Relaxed structures: Fm-3m CaS(100) on P4/nmm AgLaOS(102)

3 cells of CaS(100) on 1 of AgLaOS(102), with [011] along [010]; the film is strained by +0.8% and +0.5% in the plane and +0.0% along its normal. The learned potential PET-MAD placed the film on the substrate, for up to three pairs of terminations. DFT then relaxed up to 6 Å on each side of the interface, with the rest of the substrate held and the rest of the film rigid, and the same atoms of each slab alone.

The interface (12 Ag, 21 Ca, 12 La, 12 O and 33 S atoms), relaxed in r2SCAN+rVV10:
90
Lattice="4.0521 0 0 0 12.118 0 0 0 50.4" pbc="T T F"
O 0.002 4.626 7.292
S 0.002 1.232 7.556
Ag 0.003 10.714 7.587
La 2.024 3.716 8.025
La 0 6.855 8.025
S 2.029 9.266 8.148
Ag 2.027 0.139 8.739
O 2.026 5.942 8.775
Ag 4.051 1.325 10.247
O 0.001 7.306 10.281
S 0.005 3.929 10.589
La 4.05 9.608 10.919
La 2.025 6.397 11.127
S 2.028 12.057 11.401
O 2.026 8.682 11.734
Ag 2.025 2.601 11.763
Ag 0 3.988 13.245
O 0 10.047 13.245
S 0 6.635 13.589
La 0 0.2 13.928
La 2.026 9.132 14.068
S 2.026 2.696 14.407
Ag 2.026 5.343 14.751
O 2.026 11.402 14.751
O 0 0.639 16.257
Ag 0 6.698 16.257
S 0 9.345 16.601
La 0 2.909 16.94
La 2.026 11.842 17.081
S 2.026 5.406 17.42
O 2.026 1.994 17.764
Ag 2.026 8.053 17.764
O 4.047 3.357 19.274
Ag 4.039 9.375 19.293
S 0.006 12.062 19.569
La 0.009 5.638 19.923
La 2.022 2.426 20.092
S 2.046 8.094 20.455
O 2.024 4.718 20.749
Ag 1.984 10.803 20.691
O 0.056 6.083 22.289
Ag 3.962 12.091 22.276
S 3.767 2.607 22.74
La 2.055 5.136 23.037
La 0.132 8.326 23.063
S 2.064 10.71 23.292
Ag 1.787 1.356 23.768
O 2.178 7.353 23.88
S 0.519 4.981 25.928
Ca 2.5 11.048 26.034
S 0.604 0.991 26.114
Ca 2.404 7.116 26.111
S 0.382 9.052 26.118
Ca 2.66 2.963 26.197
Ca 0.533 0.95 28.929
S 2.555 3.007 28.933
Ca 0.51 5.03 28.898
S 2.515 7.02 28.933
Ca 0.483 9.061 28.919
S 2.533 11.073 28.916
S 0.508 0.975 31.751
Ca 2.534 2.994 31.751
S 0.508 5.014 31.751
Ca 2.534 7.034 31.751
S 0.508 9.053 31.751
Ca 2.534 11.073 31.751
Ca 0.508 0.975 34.593
S 2.534 2.994 34.593
Ca 0.508 5.014 34.593
S 2.534 7.034 34.593
Ca 0.508 9.053 34.593
S 2.534 11.073 34.593
S 0.508 0.975 37.436
Ca 2.534 2.994 37.436
S 0.508 5.014 37.436
Ca 2.534 7.034 37.436
S 0.508 9.053 37.436
Ca 2.534 11.073 37.436
Ca 0.51 0.974 40.288
S 2.534 2.994 40.253
Ca 0.51 5.013 40.288
S 2.534 7.033 40.253
Ca 0.51 9.053 40.288
S 2.534 11.072 40.253
Ca 2.537 2.991 43.038
Ca 2.537 7.031 43.038
Ca 2.537 11.07 43.038
S 0.511 0.973 43.12
S 0.511 5.012 43.12
S 0.511 9.051 43.12

The strained slab of Fm-3m CaS(100) alone (21 Ca and 21 S atoms), relaxed in r2SCAN+rVV10:
42
Lattice="4.0521 0 0 0 12.118 0 0 0 30.24" pbc="T T F"
S 0.504 0.975 6.591
S 0.504 5.014 6.591
S 0.505 9.053 6.591
Ca 2.53 2.994 6.685
Ca 2.531 7.033 6.685
Ca 2.531 11.073 6.685
Ca 0.504 0.975 9.433
Ca 0.504 5.015 9.433
Ca 0.504 9.054 9.433
S 2.53 2.995 9.455
S 2.53 7.035 9.455
S 2.53 11.074 9.455
S 0.504 0.977 12.278
Ca 2.531 2.996 12.278
S 0.504 5.016 12.278
Ca 2.531 7.036 12.278
S 0.504 9.055 12.278
Ca 2.531 11.075 12.278
Ca 0.504 0.977 15.12
S 2.531 2.996 15.12
Ca 0.504 5.016 15.12
S 2.531 7.036 15.12
Ca 0.504 9.055 15.12
S 2.531 11.075 15.12
S 0.504 0.977 17.963
Ca 2.531 2.996 17.963
S 0.504 5.016 17.963
Ca 2.531 7.036 17.963
S 0.504 9.055 17.963
Ca 2.531 11.075 17.963
Ca 0.507 0.976 20.815
S 2.531 2.996 20.78
Ca 0.507 5.015 20.815
S 2.531 7.035 20.78
Ca 0.507 9.055 20.815
S 2.531 11.074 20.78
S 0.507 0.975 23.647
Ca 2.534 2.994 23.566
S 0.507 5.014 23.647
Ca 2.534 7.033 23.566
S 0.507 9.053 23.647
Ca 2.534 11.072 23.566
